Relaxed structures: VW4Si3

Films of VW4Si3 with (101) faces were cut to different thicknesses. Each has the bulk's composition, and bare surfaces. Indices refer to the conventional cell of the ordered crystal (I4/mcm). The in-plane lattice was held at the bulk's, and all atoms relaxed.

The (101) surface of VW4Si3 (I4/mcm), 4.3 Å film, relaxed in r2SCAN:
16
Lattice="7.2086 -0.001 0 -0.8049 7.1635 0 0 0 16.6298" pbc="T T F"
Si 5.936 3.347 6.931
Si 3.241 5.831 6.922
Si -0.39 6.892 6.854
W 0.921 2.128 7.231
W 5.329 0.933 7.331
V 3.385 3.371 7.425
W 0.883 4.84 7.394
W 2.705 0.459 8.205
W 5.306 5.266 8.425
W -0.08 0.886 9.236
V 4.627 2.353 9.205
W 2.682 4.792 9.299
W -0.118 3.598 9.399
Si 2.076 2.378 9.699
Si 3.965 7.057 9.708
Si 0.388 5.998 9.775

The (101) surface of VW4Si3 (I4/mcm), 4.3 Å film, relaxed in PBEsol:
16
Lattice="7.1921 -0.0001 0 -0.8021 7.1472 0 0 0 16.6298" pbc="T T F"
Si 5.91 3.354 6.936
Si 3.244 5.812 6.936
Si -0.407 6.866 6.863
W 0.91 2.125 7.227
W 5.308 0.938 7.325
V 3.365 3.353 7.437
W 0.881 4.821 7.401
W 2.69 0.453 8.186
W 5.304 5.26 8.444
W -0.079 0.892 9.229
V 4.629 2.36 9.193
W 2.686 4.775 9.305
W -0.108 3.588 9.403
Si 2.084 2.359 9.694
Si 3.948 7.049 9.694
Si 0.407 5.994 9.767

The (101) surface of VW4Si3 (I4/mcm), 6.4 Å film, relaxed in r2SCAN:
24
Lattice="7.2086 -0.001 0 -0.8049 7.1635 0 0 0 18.7772" pbc="T T F"
W 0.975 2.001 6.806
Si -0.361 6.688 6.874
Si 3.255 5.625 7.01
W 5.336 0.728 7.263
V 3.438 3.141 7.252
Si 6.021 3.148 7.393
W 0.974 4.573 7.552
W 2.728 0.459 7.975
W 5.359 5.296 8.537
W -0.098 1.166 9.119
Si 1.948 2.658 9.125
V 4.454 2.555 9.389
Si 0.436 6.124 9.389
Si 4.837 0.076 9.653
W 2.777 5.04 9.658
W -0.131 3.76 10.24
W 2.564 0.606 10.802
W 6.043 6.485 11.225
Si 4.869 4.178 11.384
V 5.15 1.61 11.525
W 2.54 3.228 11.514
Si 0.431 1.706 11.767
Si 1.085 5.395 11.903
W 3.487 6.199 11.971

The (101) surface of VW4Si3 (I4/mcm), 6.4 Å film, relaxed in PBEsol:
24
Lattice="7.1921 -0.0001 0 -0.8021 7.1472 0 0 0 18.7772" pbc="T T F"
W 0.971 2.001 6.807
Si -0.374 6.672 6.888
Si 3.254 5.617 7.01
W 5.318 0.738 7.268
V 3.431 3.131 7.262
Si 6.007 3.15 7.418
W 0.98 4.559 7.553
W 2.718 0.46 7.977
W 5.339 5.288 8.555
W -0.1 1.166 9.137
Si 1.944 2.649 9.124
V 4.44 2.545 9.389
Si 0.436 6.111 9.389
W 2.774 5.027 9.641
Si 4.822 0.076 9.653
W -0.126 3.744 10.222
W 2.56 0.601 10.801
W 6.025 6.478 11.224
Si 4.866 4.17 11.359
V 5.135 1.607 11.515
W 2.547 3.216 11.509
Si 0.433 1.708 11.767
Si 1.084 5.368 11.889
W 3.484 6.184 11.971

The (101) surface of VW4Si3 (I4/mcm), 8.6 Å film, relaxed in r2SCAN:
32
Lattice="7.2086 -0.001 0 -0.8049 7.1635 0 0 0 20.9245" pbc="T T F"
W 1.004 1.998 6.832
Si -0.337 6.701 6.857
Si 3.264 5.642 6.968
V 3.441 3.132 7.23
W 5.373 0.714 7.304
Si 6.049 3.149 7.453
W 1 4.604 7.53
W 2.735 0.465 7.976
W 5.327 5.328 8.507
Si 1.938 2.649 9.146
W -0.124 1.153 9.184
V 4.425 2.533 9.359
Si 0.396 6.119 9.371
W 2.771 5.008 9.561
Si 4.828 0.032 9.782
W -0.192 3.674 10.147
W 2.603 0.614 10.777
Si 4.792 4.255 11.142
W 6.044 6.443 11.364
V 5.195 1.754 11.566
Si 1.21 5.333 11.554
W 2.535 3.135 11.74
Si 0.473 1.639 11.779
W 3.488 6.123 12.418
W -0.324 3.823 12.949
W 0.606 6.847 13.394
Si 3.57 1.138 13.471
W 4.246 3.573 13.62
V 6.178 1.155 13.695
Si 5.55 5.809 13.957
W 1.407 2.29 14.092
Si 1.943 4.751 14.067

The (101) surface of VW4Si3 (I4/mcm), 8.6 Å film, relaxed in PBEsol:
32
Lattice="7.1921 -0.0001 0 -0.8021 7.1472 0 0 0 20.9245" pbc="T T F"
W 0.997 1.996 6.833
Si -0.348 6.682 6.87
Si 3.257 5.63 6.976
V 3.432 3.121 7.246
W 5.356 0.718 7.313
Si 6.029 3.147 7.461
W 0.998 4.583 7.536
W 2.727 0.462 7.981
W 5.31 5.316 8.521
Si 1.931 2.638 9.146
W 7.062 1.153 9.202
V 4.415 2.527 9.361
Si 0.396 6.107 9.372
W 2.768 4.994 9.561
Si 4.817 0.034 9.787
W -0.194 3.666 10.144
W 2.6 0.613 10.781
Si 4.782 4.245 11.137
W 6.028 6.432 11.363
V 5.183 1.752 11.564
Si 1.208 5.319 11.553
W 2.536 3.126 11.722
Si 0.475 1.641 11.778
W 3.486 6.111 12.403
W -0.321 3.817 12.943
W 0.606 6.843 13.389
Si 3.569 1.131 13.463
W 4.242 3.561 13.611
V 6.166 1.157 13.679
Si 5.539 5.796 13.948
W 1.409 2.283 14.091
Si 1.952 4.744 14.055

The (101) surface of VW4Si3 (I4/mcm), 10.7 Å film, relaxed in r2SCAN:
40
Lattice="7.2086 -0.001 0 -0.8049 7.1635 0 0 0 23.0719" pbc="T T F"
W 0.987 1.993 6.834
Si -0.37 6.696 6.883
Si 3.287 5.652 6.953
V 3.415 3.141 7.194
W 5.37 0.743 7.326
Si 6.046 3.168 7.432
W 1.021 4.615 7.508
W 2.722 0.443 7.964
W 5.308 5.312 8.55
Si 1.953 2.63 9.131
W -0.099 1.149 9.21
V 4.435 2.519 9.331
Si 0.374 6.106 9.364
W 2.734 4.994 9.522
Si 4.823 0.037 9.773
W -0.176 3.667 10.135
W 2.559 0.596 10.769
Si 4.796 4.259 11.14
W 6.049 6.469 11.384
V 5.214 1.787 11.536
Si 1.185 5.344 11.536
W 2.566 3.14 11.688
Si 0.509 1.648 11.932
W 3.522 6.179 12.303
W -0.33 3.804 12.937
Si 3.519 1.203 13.299
W 0.665 6.845 13.549
V 6.029 1.095 13.741
Si 2.033 4.623 13.708
W 4.367 3.599 13.862
Si 5.611 5.803 13.941
W 1.498 2.275 14.522
W 3.352 6.324 15.108
Si 6.494 2.767 15.64
W 0.479 5.1 15.564
W 4.159 1.826 15.746
V 6.76 0.15 15.878
Si 2.062 0.304 16.119
Si 2.702 3.949 16.189
W 5.086 4.773 16.238

The (101) surface of VW4Si3 (I4/mcm), 10.7 Å film, relaxed in PBEsol:
40
Lattice="7.1921 -0.0001 0 -0.8021 7.1472 0 0 0 23.0719" pbc="T T F"
W 0.983 1.992 6.834
Si -0.379 6.677 6.901
Si 3.285 5.641 6.967
V 3.417 3.13 7.218
W 5.36 0.746 7.333
Si 6.029 3.165 7.446
W 1.023 4.592 7.516
W 2.717 0.443 7.971
W 5.296 5.297 8.57
Si 1.944 2.622 9.131
W -0.103 1.15 9.24
V 4.422 2.514 9.337
Si 0.377 6.094 9.367
W 2.738 4.981 9.53
Si 4.813 0.04 9.772
W -0.174 3.654 10.136
W 2.559 0.599 10.773
Si 4.789 4.248 11.14
W 6.037 6.458 11.389
V 5.199 1.78 11.536
Si 1.184 5.334 11.536
W 2.563 3.134 11.683
Si 0.506 1.647 11.932
W 3.518 6.172 12.299
W -0.333 3.797 12.936
Si 3.514 1.202 13.3
W 0.661 6.838 13.542
V 6.015 1.09 13.734
Si 2.03 4.616 13.705
W 4.362 3.587 13.832
Si 5.597 5.786 13.941
W 1.491 2.269 14.502
W 3.345 6.311 15.101
Si 6.483 2.759 15.626
W 0.465 5.091 15.556
W 4.154 1.824 15.739
V 6.739 0.159 15.854
Si 2.058 0.308 16.105
Si 2.693 3.929 16.171
W 5.078 4.761 16.238
